Relaxed point defects in Rb3AsS4 (Pnma)

Each is one defect in a periodic cell, named by the atoms that it adds and removes. Nearby atoms may have rearranged, and its site needn't be the most stable one. Unless it was free, the lattice is the bulk crystal's, which may come from another functional.

One S vacancy (As8Rb24S31), relaxed in r2SCAN:
63
Lattice="9.4465 0 9.5801 0 0 19.1602 -18.893 -11.0861 -9.5801" pbc="T T T"
S -14.038 -8.379 -5.555
S -11.025 -6.543 -5.206
As -12.058 -8.354 -4.606
Rb -14.636 -10.662 -2.8
S -12.277 -8.338 -2.446
Rb -9.699 -6.173 -1.833
S -6.32 -6.387 0.342
S -15.675 -10.103 0.43
S -9.22 -8.408 0.796
Rb -12.672 -8.291 0.846
Rb 0.361 -0.481 2.021
S -1.9 -2.825 2.385
Rb -4.346 -5.075 2.838
Rb -8.125 -8.261 4.038
S -14.025 -8.342 4.067
S -11.005 -10.132 4.471
S -11.021 -6.514 4.456
As -12.068 -8.325 5.032
S 1.519 -1.004 5.207
Rb -1.387 -2.931 5.649
Rb -14.537 -10.704 6.655
Rb -5.148 -6.086 6.686
S -12.286 -8.332 7.198
S -7.55 -8.355 7.251
Rb -9.922 -10.642 7.682
Rb -9.865 -6.031 7.653
Rb 3.349 -2.925 8.802
S -0.152 -2.761 8.856
S -3.115 -4.655 9.204
S 6.282 -1.021 9.211
As -7.301 -8.32 9.41
As -2.121 -2.818 9.79
S -6.229 -6.506 9.943
S -9.267 -8.311 10.367
Rb -12.686 -7.993 10.426
Rb 0.449 -5.137 11.516
Rb 0.47 -0.472 11.555
S -1.888 -2.804 11.95
S 2.796 -2.767 12.036
Rb 5.19 -0.495 12.419
Rb -4.295 -5.088 12.458
Rb -8.045 -8.336 13.684
S -10.973 -10.147 13.995
As 2.606 -2.804 14.196
S 1.555 -4.614 14.778
S 1.561 -1.014 14.826
S 4.596 -2.834 15.102
Rb -1.381 -2.806 15.228
Rb -5.214 -6.078 16.329
S -7.416 -8.501 16.896
Rb -9.905 -10.6 17.251
Rb 3.345 -3.072 18.315
S -0.091 -2.761 18.467
S -3.109 -4.61 18.765
S 6.2 -1.048 18.771
As -7.114 -8.448 19.12
As -2.079 -2.803 19.378
Rb 0.493 -5.085 21.114
S 2.836 -2.705 21.58
Rb 5.266 -0.509 22.035
As 2.612 -2.77 23.75
S 1.576 -4.601 24.292
S 4.583 -2.778 24.688
